Relaxed structures: In0.5Ga0.5As/In0.5Ga0.5P on In0.25Al0.75As(001)

Each layer is strained to the substrate's lattice, and an alloy is one quasirandom cell.

Bulk In0.5Ga0.5P, strained in its (001) plane (In0.5Ga0.5P), relaxed in r2SCAN+rVV10:
{"group": "C2", "cell": {"a": 11.542, "b": 11.542, "c": 11.081, "beta": 90.0}, "sites": [["Ga", "4c", 0.1203, 0.625, 0.8699], ["Ga", "4c", 0.1211, 0.625, 0.38], ["Ga", "4c", 0.125, 0.3796, 0.6189], ["Ga", "4c", 0.125, 0.8704, 0.6213], ["In", "4c", 0.125, 0.8706, 0.1303], ["In", "4c", 0.1251, 0.3794, 0.1293], ["In", "4c", 0.1293, 0.1251, 0.3798], ["In", "4c", 0.13, 0.1249, 0.8702], ["P", "2a", 0, 0.2495, 0], ["P", "2a", 0, 0.7365, 0], ["P", "2b", 0, 0.2634, 0.5], ["P", "2b", 0, 0.7496, 0.5], ["P", "4c", 0.0063, 0.5068, 0.7399], ["P", "4c", 0.007, 0.9934, 0.7395], ["P", "4c", 0.2366, 0.7502, 0.7499], ["P", "4c", 0.2431, 0.5067, 0.9891], ["P", "4c", 0.2435, 0.4932, 0.4904], ["P", "4c", 0.2499, 0.2503, 0.7295]]}

A superlattice of the two layers (24 As, 24 Ga, 24 In and 24 P atoms), relaxed in r2SCAN:
96
Lattice="8.1614 0 0 0 8.1614 0 0 0 34.5117" pbc="T T T"
Ga 8.118 4.119 0.641
Ga 4.115 4.108 0.683
Ga 4.123 8.122 0.676
In 8.122 8.13 0.698
As 2.028 4.113 1.98
As 6.124 4.159 2.105
As 2.155 8.144 2.1
As 6.007 8.075 2.226
In 2.085 2.089 3.622
Ga 6.081 6.077 3.631
In 6.087 2.077 3.681
In 2.075 6.085 3.668
As 8.045 6.119 5.073
As 0.021 2.034 5.193
As 4.195 6.015 5.194
As 4.069 2.15 5.315
Ga 4.121 4.121 6.741
In 8.128 4.117 6.731
In 4.115 8.128 6.739
In 8.119 8.118 6.737
As 2.146 4.19 8.174
As 6.02 4.085 8.286
As 2.036 8.052 8.29
As 6.118 0.007 8.401
In 2.074 2.076 9.712
Ga 6.082 2.08 9.728
Ga 2.079 6.084 9.71
Ga 6.091 6.092 9.718
As 0.005 6.013 11.045
As 8.056 2.154 11.15
As 4.085 6.122 11.156
As 4.184 2.034 11.261
Ga 4.109 4.111 12.581
Ga 8.123 4.12 12.589
Ga 4.122 8.125 12.611
In 8.131 8.131 12.572
As 2.047 4.071 13.906
As 2.133 0.019 14.013
As 6.102 4.191 14.021
As 6.039 8.049 14.129
In 2.073 6.09 15.541
In 2.085 2.081 15.595
In 6.089 2.072 15.552
Ga 6.081 6.084 15.583
As 8.074 6.037 16.997
As 8.146 2.131 17.124
As 4.161 6.107 17.107
As 4.112 2.041 17.233
Ga 4.111 4.114 18.546
Ga 8.125 4.124 18.518
Ga 4.119 8.117 18.553
In 8.129 8.123 18.562
P 2.034 4.11 19.758
P 6.121 4.172 19.872
P 2.158 8.143 19.876
P 6.007 8.062 19.989
In 2.084 2.085 21.299
In 6.086 2.075 21.339
In 2.075 6.085 21.342
Ga 6.081 6.078 21.309
P 8.042 6.118 22.645
P 0.014 2.035 22.757
P 4.198 6.008 22.766
P 4.075 2.154 22.878
Ga 4.12 4.117 24.208
In 8.125 4.114 24.196
In 4.117 8.128 24.203
In 8.119 8.121 24.2
P 2.149 4.191 25.534
P 6.014 4.082 25.648
P 2.037 8.049 25.646
P 6.119 0.005 25.76
In 2.074 2.073 26.97
Ga 6.082 2.077 26.991
Ga 2.078 6.084 26.958
Ga 6.088 6.09 26.975
P 0.003 6.008 28.197
P 8.052 2.154 28.303
P 4.081 6.122 28.307
P 4.186 2.032 28.414
Ga 4.107 4.111 29.627
Ga 8.124 4.118 29.629
In 8.13 8.127 29.621
Ga 4.117 8.122 29.667
P 2.047 4.075 30.855
P 2.134 0.01 30.964
P 6.102 4.193 30.962
P 6.033 8.045 31.072
In 2.08 2.08 32.431
In 6.089 2.073 32.391
In 2.07 6.086 32.394
Ga 6.081 6.082 32.417
P 8.06 6.035 33.746
P 8.144 2.134 33.861
P 4.173 6.101 33.853
P 4.108 2.047 33.968
